Relaxed structures: In0.625Ga0.375As0.9375P0.0625/InP on InP(001)

Each layer is strained to the substrate's lattice, and an alloy is one quasirandom cell.

A superlattice of the two layers (As22Ga9In39P26), relaxed in r2SCAN:
96
Lattice="8.3226 0 0 0 8.3226 0 0 0 35.4681" pbc="T T T"
Ga 4.189 4.178 0.709
In 8.3 4.174 0.692
In 8.258 8.3 0.729
Ga 4.222 8.293 0.751
As 2.171 0 2.107
As 2.176 4.16 2.106
As 6.149 4.247 2.194
P 6.143 8.235 2.187
In 6.202 2.037 3.639
Ga 6.192 6.291 3.591
In 2.113 2.079 3.674
In 2.102 6.243 3.668
As 4.278 6.252 5.118
As 8.186 6.253 5.059
As 8.311 2.076 5.193
As 4.168 2.077 5.256
In 4.207 4.208 6.738
In 8.268 4.207 6.719
In 4.199 8.281 6.748
In 8.276 8.283 6.73
As 2.085 4.27 8.256
As 2.084 8.214 8.259
As 6.23 0.001 8.376
As 6.231 4.161 8.376
In 2.12 2.075 9.723
Ga 6.212 2.08 9.733
Ga 2.118 6.247 9.71
Ga 6.221 6.242 9.717
As 0.004 6.248 10.994
As 8.216 2.069 11.108
As 4.178 6.247 11.149
As 4.278 2.072 11.263
Ga 4.209 4.198 12.578
In 8.289 4.199 12.588
Ga 4.242 8.28 12.615
In 8.245 8.277 12.622
As 2.188 4.166 13.967
As 2.182 8.319 13.963
As 6.143 4.276 14.096
P 6.135 8.21 14.087
In 6.196 2.037 15.502
In 2.123 2.078 15.53
In 2.111 6.246 15.542
Ga 6.185 6.294 15.524
As 8.21 6.255 16.947
As 8.313 2.075 17.031
As 4.254 6.254 17.041
As 4.168 2.075 17.126
In 4.185 4.187 18.637
In 8.293 4.187 18.574
In 8.304 8.303 18.591
In 4.174 8.302 18.655
P 2.062 4.185 20.054
P 6.257 4.168 20.11
P 2.062 8.304 20.076
P 6.257 8.32 20.113
In 2.071 2.088 21.532
In 6.248 2.083 21.573
In 2.072 6.239 21.57
In 6.25 6.244 21.584
P 0.009 2.083 23.035
P 4.149 2.083 23.021
P 4.157 6.241 23.038
P 0.003 6.241 23.052
In 0.003 0.005 24.512
In 4.158 0.005 24.507
In 0.003 4.158 24.514
In 4.159 4.158 24.509
P 2.08 0.001 25.984
P 6.243 0.002 25.981
P 2.08 4.16 25.984
P 6.243 4.16 25.981
In 2.076 2.081 27.455
In 6.249 2.081 27.458
In 2.076 6.242 27.455
In 6.249 6.241 27.458
P 0.004 2.082 28.941
P 4.16 2.082 28.911
P 0.005 6.239 28.945
P 4.159 6.239 28.916
In 0.008 0.002 30.42
In 4.159 0.003 30.376
In 0.011 4.158 30.428
In 4.155 4.157 30.384
P 2.108 0.01 31.879
P 6.221 0.003 31.857
P 2.107 4.148 31.9
P 6.221 4.155 31.86
In 6.199 2.078 33.334
In 6.199 6.241 33.317
In 2.132 6.251 33.345
In 2.135 2.068 33.391
P 8.315 6.249 34.71
P 8.3 2.066 34.751
P 4.199 2.068 34.936
P 4.179 6.246 34.896
